Relaxed structures: Fm-3m Al(111) on P-3m1 PdTe2(0001)

19 cells of Al(111) on 9 of PdTe2(0001), with [5-3-2] along [11-20]; the film is strained by −0.8% and −0.8% in the plane and +0.8% along its normal. The learned potential PET-MAD placed the film on the substrate, for up to three pairs of terminations. DFT then relaxed up to 6 Å on each side of the interface, with the rest of the substrate held and the rest of the film rigid, and the same atoms of each slab alone.

The strained slab of Fm-3m Al(111) alone (Al114), relaxed in r2SCAN+rVV10:
114
Lattice="12.1671 0 0 -6.0835 10.537 0 0 0 25.6" pbc="T T F"
Al 2.13 0.209 6.981
Al 6.933 0.764 6.981
Al -0.431 1.319 6.981
Al 4.371 1.873 6.981
Al 9.174 2.428 6.981
Al 1.81 2.982 6.981
Al 6.613 3.537 6.981
Al -0.752 4.092 6.981
Al 4.051 4.646 6.981
Al 8.854 5.201 6.981
Al 1.49 5.755 6.981
Al 6.293 6.31 6.981
Al -1.072 6.864 6.981
Al 3.731 7.419 6.981
Al -3.633 7.974 6.981
Al 1.17 8.528 6.981
Al 5.972 9.083 6.981
Al -1.392 9.637 6.981
Al 3.411 10.192 6.981
Al 3.738 0.396 9.336
Al 8.541 0.951 9.336
Al 1.177 1.506 9.336
Al 5.98 2.06 9.336
Al -1.385 2.615 9.336
Al 3.418 3.169 9.336
Al 8.221 3.724 9.336
Al 0.857 4.278 9.336
Al 5.659 4.833 9.336
Al -1.705 5.388 9.336
Al 3.098 5.942 9.336
Al 7.901 6.497 9.336
Al 0.536 7.051 9.336
Al 5.339 7.606 9.336
Al -2.025 8.16 9.336
Al 2.778 8.715 9.336
Al -4.587 9.27 9.336
Al 0.216 9.824 9.336
Al 5.019 10.379 9.336
Al 0.541 0.032 11.643
Al 5.343 0.586 11.643
Al 10.146 1.141 11.643
Al 2.782 1.696 11.643
Al 7.585 2.25 11.643
Al 0.22 2.805 11.643
Al 5.023 3.359 11.643
Al 9.826 3.914 11.643
Al 2.462 4.468 11.643
Al 7.264 5.023 11.643
Al -0.1 5.578 11.643
Al 4.703 6.132 11.643
Al -2.661 6.687 11.643
Al 2.141 7.241 11.643
Al 6.944 7.796 11.643
Al -0.42 8.351 11.643
Al 4.383 8.905 11.643
Al -2.982 9.46 11.643
Al 1.821 10.014 11.643
Al 2.141 0.217 13.957
Al 6.944 0.771 13.957
Al -0.42 1.326 13.957
Al 4.383 1.88 13.957
Al 9.185 2.435 13.957
Al 1.821 2.99 13.957
Al 6.624 3.544 13.957
Al -0.74 4.099 13.957
Al 4.062 4.653 13.957
Al 8.865 5.208 13.957
Al 1.501 5.762 13.957
Al 6.304 6.317 13.957
Al -1.061 6.872 13.957
Al 3.742 7.426 13.957
Al -3.622 7.981 13.957
Al 1.181 8.535 13.957
Al 5.984 9.09 13.957
Al -1.381 9.645 13.957
Al 3.422 10.199 13.957
Al 3.748 0.398 16.265
Al 8.551 0.952 16.265
Al 1.187 1.507 16.265
Al 5.989 2.061 16.265
Al -1.375 2.616 16.265
Al 3.428 3.171 16.265
Al 8.231 3.725 16.265
Al 0.866 4.28 16.265
Al 5.669 4.834 16.265
Al -1.695 5.389 16.265
Al 3.108 5.944 16.265
Al 7.91 6.498 16.265
Al 0.546 7.053 16.265
Al 5.349 7.607 16.265
Al -2.015 8.162 16.265
Al 2.787 8.716 16.265
Al -4.577 9.271 16.265
Al 0.226 9.825 16.265
Al 5.029 10.38 16.265
Al 0.549 0.024 18.594
Al 5.351 0.579 18.594
Al 10.154 1.133 18.594
Al 2.79 1.688 18.594
Al 7.593 2.242 18.594
Al 0.228 2.797 18.594
Al 5.031 3.351 18.594
Al 9.834 3.906 18.594
Al 2.47 4.46 18.594
Al 7.273 5.015 18.594
Al -0.092 5.57 18.594
Al 4.711 6.124 18.594
Al -2.653 6.679 18.594
Al 2.15 7.233 18.594
Al 6.952 7.788 18.594
Al -0.412 8.342 18.594
Al 4.391 8.897 18.594
Al -2.973 9.452 18.594
Al 1.829 10.006 18.594
